Relaxed structures: P-4m2 InGaSb2(100) [zincblende (110)] on R3m BaTiO3(11-20)

3 cells of InGaSb2(100) on 4 of BaTiO3(11-20), with [01-1] along [1-10-1]; the film is strained by +3.9% and +2.5% in the plane and −1.7% along its normal. The learned potential PET-MAD placed the film on the substrate, for up to three pairs of terminations. DFT then relaxed up to 6 Å on each side of the interface, with the rest of the substrate held and the rest of the film rigid, and the same atoms of each slab alone.

The strained slab of P-4m2 InGaSb2(100) [zincblende (110)] alone (15 Ga, 15 In and 30 Sb atoms), relaxed in r2SCAN+rVV10:
60
Lattice="8.0031 0 0 0.0307 11.3289 0 0 0 33.6" pbc="T T F"
Sb 1.706 1.382 6.758
Sb 7.051 5.159 6.758
Sb 4.394 8.936 6.757
Ga 7.436 2.605 7.593
Ga 4.778 6.382 7.593
Ga 2.121 10.157 7.593
In 3.033 2.333 9.101
In 0.376 6.109 9.101
In 5.721 9.885 9.101
Sb 5.744 1.418 9.263
Sb 3.087 5.194 9.263
Sb 0.429 8.97 9.263
Sb 1.615 1.326 11.363
Ga 7.064 2.352 11.421
Sb 6.961 5.103 11.363
Ga 4.406 6.128 11.421
Sb 4.303 8.879 11.363
Ga 1.749 9.904 11.421
Sb 5.766 1.447 13.582
In 3.053 2.359 13.583
Sb 3.109 5.223 13.582
In 0.395 6.135 13.583
Sb 0.451 9 13.582
In 5.741 9.912 13.583
Sb 1.586 1.319 15.768
Ga 7.048 2.35 15.768
Sb 6.932 5.096 15.768
Ga 4.391 6.127 15.768
Sb 4.274 8.872 15.768
Ga 1.733 9.903 15.768
Sb 5.766 1.447 17.952
In 3.053 2.359 17.953
Sb 3.109 5.223 17.952
In 0.395 6.135 17.953
Sb 0.451 9 17.952
In 5.741 9.912 17.953
Sb 1.586 1.319 20.137
Ga 7.048 2.35 20.138
Sb 6.932 5.096 20.137
Ga 4.391 6.127 20.138
Sb 4.274 8.872 20.137
Ga 1.733 9.903 20.138
Sb 5.766 1.447 22.322
In 3.053 2.359 22.323
Sb 3.109 5.223 22.322
In 0.395 6.135 22.323
Sb 0.451 9 22.322
In 5.741 9.912 22.323
Sb 1.536 1.292 24.505
Ga 7.013 2.336 24.549
Sb 6.882 5.069 24.505
Ga 4.356 6.112 24.549
Sb 4.224 8.845 24.505
Ga 1.698 9.889 24.549
In 3.409 2.622 26.109
In 0.751 6.398 26.109
In 6.097 10.174 26.109
Sb 5.899 1.553 26.846
Sb 3.242 5.329 26.846
Sb 0.584 9.106 26.846

The interface (28 Ba, 15 Ga, 15 In, 84 O, 30 Sb and 28 Ti atoms), relaxed in r2SCAN+rVV10:
200
Lattice="8.0031 0 0 0.0307 11.3289 0 0 0 56" pbc="T T F"
O 1.975 4.232 7.446
O 5.977 4.232 7.446
O 1.99 9.896 7.446
O 5.992 9.896 7.446
Ba 3.998 5.642 8.478
Ba 7.999 5.642 8.478
Ba 4.013 11.307 8.478
Ba 8.014 11.307 8.478
O 3.96 2.667 8.621
O 7.962 2.667 8.621
O 3.976 8.331 8.621
O 7.977 8.331 8.621
Ti 2.004 3.031 8.701
Ti 6.006 3.031 8.701
Ti 2.02 8.695 8.701
Ti 6.021 8.695 8.701
O 1.957 1.244 9.961
O 5.959 1.244 9.961
O 1.973 6.909 9.961
O 5.974 6.909 9.961
O 1.97 4.158 10.112
O 5.972 4.158 10.112
O 1.986 9.822 10.112
O 5.987 9.822 10.112
Ti 2.058 0.079 11.419
Ti 6.06 0.079 11.419
O 3.941 5.612 11.423
O 7.942 5.612 11.423
Ti 2.073 5.744 11.419
Ti 6.075 5.744 11.419
O 3.956 11.277 11.423
O 7.958 11.277 11.423
Ba 4.006 2.823 11.476
Ba 8.008 2.823 11.476
Ba 4.021 8.488 11.476
Ba 8.023 8.488 11.476
O 1.961 1.338 12.841
O 5.963 1.338 12.841
O 1.977 7.002 12.841
O 5.978 7.002 12.841
O 1.969 4.17 12.876
O 5.971 4.17 12.876
O 1.984 9.834 12.876
O 5.986 9.834 12.876
O 3.941 2.771 14.272
O 7.943 2.771 14.272
Ti 2.047 2.886 14.272
Ti 6.048 2.886 14.272
Ba 4.014 5.661 14.272
Ba 8.016 5.661 14.272
O 3.957 8.436 14.272
O 7.958 8.436 14.272
Ti 2.062 8.551 14.272
Ti 6.064 8.551 14.272
Ba 4.03 11.325 14.272
Ba 8.031 11.325 14.272
O 1.961 1.338 15.703
O 5.963 1.338 15.703
O 1.969 4.17 15.667
O 5.971 4.17 15.667
O 1.977 7.002 15.703
O 5.978 7.002 15.703
O 1.984 9.834 15.667
O 5.986 9.834 15.667
Ti 2.039 0.054 17.099
Ti 6.041 0.054 17.099
Ba 4.007 2.829 17.099
Ba 8.008 2.829 17.099
O 3.949 5.604 17.099
O 7.95 5.604 17.099
Ti 2.054 5.718 17.099
Ti 6.056 5.718 17.099
Ba 4.022 8.493 17.099
Ba 8.024 8.493 17.099
O 3.964 11.268 17.099
O 7.966 11.268 17.099
O 1.961 1.338 18.494
O 5.963 1.338 18.494
O 1.969 4.17 18.529
O 5.971 4.17 18.529
O 1.977 7.002 18.494
O 5.978 7.002 18.494
O 1.984 9.834 18.529
O 5.986 9.834 18.529
O 3.941 2.771 19.925
O 7.943 2.771 19.925
Ti 2.047 2.886 19.925
Ti 6.048 2.886 19.925
Ba 4.014 5.661 19.925
Ba 8.016 5.661 19.925
O 3.957 8.436 19.925
O 7.958 8.436 19.925
Ti 2.062 8.551 19.925
Ti 6.064 8.551 19.925
Ba 4.03 11.325 19.925
Ba 8.031 11.325 19.925
O 5.971 4.17 21.312
O 5.994 9.866 21.318
O 5.967 1.349 21.396
O 1.958 1.368 21.408
O 1.973 4.208 21.365
O 1.982 7.019 21.381
O 5.981 7.028 21.417
O 1.983 9.866 21.38
Ti 6.046 0 22.733
Ba 4.003 2.795 22.698
Ba 8.001 2.804 22.716
Ti 2.054 5.665 22.674
Ba 4.04 8.471 22.75
Ti 2.053 11.314 22.733
O 3.922 5.601 22.807
O 7.969 5.611 22.796
Ti 6.082 5.741 22.805
Ba 8.009 8.479 22.764
O 3.95 11.28 22.764
O 7.972 11.283 22.785
O 5.966 4.141 24.087
O 6.006 9.814 24.073
O 1.977 7.032 24.172
O 5.939 1.262 24.252
O 1.917 1.362 24.268
O 1.934 4.258 24.293
O 5.986 6.876 24.272
O 1.981 9.927 24.312
Ti 2.037 2.876 25.443
Ti 6.029 2.927 25.396
Ti 2.048 8.315 25.447
O 3.895 2.705 25.526
O 7.867 2.664 25.537
O 3.996 8.476 25.53
Ba 4.043 11.29 25.487
O 7.988 8.463 25.565
Ti 6.042 8.715 25.63
Ba 8.028 11.278 25.596
Ba 3.984 5.626 25.723
Ba 0.023 5.673 25.848
O 6.022 10.052 26.724
O 5.839 4.062 26.807
O 2.054 7.225 26.946
O 1.76 3.682 27.147
Sb 5.749 7.212 28.49
Sb 2.972 10.745 28.64
Sb 0.603 3.238 28.774
In 2.975 7.901 28.757
In 5.946 4.432 28.89
In 0.551 0.481 29.385
Sb 4.31 3.054 30.726
Ga 4.192 0.344 30.824
Sb 1.449 6.847 30.835
Ga 6.944 7.875 30.793
Ga 1.869 4.193 30.914
Sb 6.689 10.575 30.893
In 0.264 0.366 33
Sb 0.397 3.221 32.954
In 5.666 4.104 32.992
Sb 5.673 6.971 32.978
In 2.96 7.905 32.984
Sb 2.996 10.77 33.017
Ga 4.277 0.341 35.175
Sb 4.161 3.087 35.175
Ga 1.62 4.118 35.175
Sb 1.504 6.863 35.175
Ga 6.966 7.894 35.175
Sb 6.849 10.639 35.175
In 0.282 0.35 37.36
Sb 0.338 3.214 37.36
In 5.628 4.127 37.36
Sb 5.684 6.991 37.36
In 2.97 7.903 37.36
Sb 3.026 10.767 37.36
Ga 4.277 0.341 39.545
Sb 4.161 3.087 39.545
Ga 1.62 4.118 39.545
Sb 1.504 6.863 39.545
Ga 6.966 7.894 39.545
Sb 6.849 10.639 39.545
In 0.282 0.35 41.73
Sb 0.338 3.214 41.73
In 5.628 4.127 41.73
Sb 5.684 6.991 41.73
In 2.97 7.903 41.73
Sb 3.026 10.767 41.73
Ga 4.277 0.341 43.915
Sb 4.161 3.087 43.915
Ga 1.62 4.118 43.915
Sb 1.504 6.863 43.915
Ga 6.966 7.894 43.915
Sb 6.849 10.639 43.915
Sb 0.284 3.185 46.054
Sb 5.63 6.961 46.054
Sb 2.972 10.738 46.054
In 0.225 0.32 46.193
In 5.57 4.096 46.193
In 2.913 7.872 46.193
Ga 4.621 0.595 47.714
Ga 1.964 4.372 47.714
Ga 7.309 8.148 47.714
Sb 4.247 3.155 48.539
Sb 1.589 6.932 48.539
Sb 6.935 10.708 48.539

The strained slab of P-4m2 InGaSb2(100) [zincblende (110)] alone (15 Ga, 15 In and 30 Sb atoms), relaxed in r2SCAN+rVV10:
60
Lattice="8.0031 0 0 0.0307 11.3289 0 0 0 33.6" pbc="T T F"
Sb 0.527 3.359 6.777
Sb 5.873 7.135 6.777
Sb 3.215 10.911 6.778
In 0.677 0.64 7.489
In 6.023 4.417 7.489
In 3.365 8.192 7.489
Ga 4.269 0.359 9.081
Sb 4.151 3.099 9.09
Ga 1.612 4.134 9.081
Sb 1.492 6.875 9.09
Ga 6.957 7.911 9.081
Sb 6.838 10.652 9.09
In 0.3 0.388 11.281
Sb 0.374 3.263 11.298
In 5.646 4.165 11.282
Sb 5.72 7.04 11.298
In 2.988 7.94 11.281
Sb 3.062 10.815 11.298
Ga 4.296 0.391 13.477
Sb 4.18 3.136 13.477
Ga 1.639 4.167 13.477
Sb 1.522 6.913 13.477
Ga 6.984 7.944 13.477
Sb 6.868 10.689 13.477
In 0.301 0.4 15.662
Sb 0.357 3.264 15.661
In 5.647 4.176 15.662
Sb 5.703 7.04 15.661
In 2.989 7.953 15.662
Sb 3.045 10.817 15.661
Ga 4.296 0.391 17.847
Sb 4.18 3.136 17.847
Ga 1.639 4.167 17.847
Sb 1.522 6.913 17.847
Ga 6.984 7.944 17.847
Sb 6.868 10.689 17.847
In 0.301 0.4 20.032
Sb 0.357 3.264 20.031
In 5.647 4.176 20.032
Sb 5.703 7.04 20.031
In 2.989 7.953 20.032
Sb 3.045 10.817 20.031
Ga 4.296 0.391 22.217
Sb 4.18 3.136 22.216
Ga 1.639 4.167 22.217
Sb 1.522 6.913 22.216
Ga 6.984 7.944 22.217
Sb 6.868 10.689 22.216
Sb 0.303 3.235 24.355
Sb 5.649 7.011 24.355
Sb 2.991 10.787 24.355
In 0.244 0.369 24.494
In 5.589 4.146 24.494
In 2.932 7.922 24.494
Ga 4.64 0.645 26.016
Ga 1.983 4.421 26.016
Ga 7.328 8.198 26.016
Sb 4.265 3.205 26.841
Sb 1.608 6.981 26.841
Sb 6.954 10.758 26.841
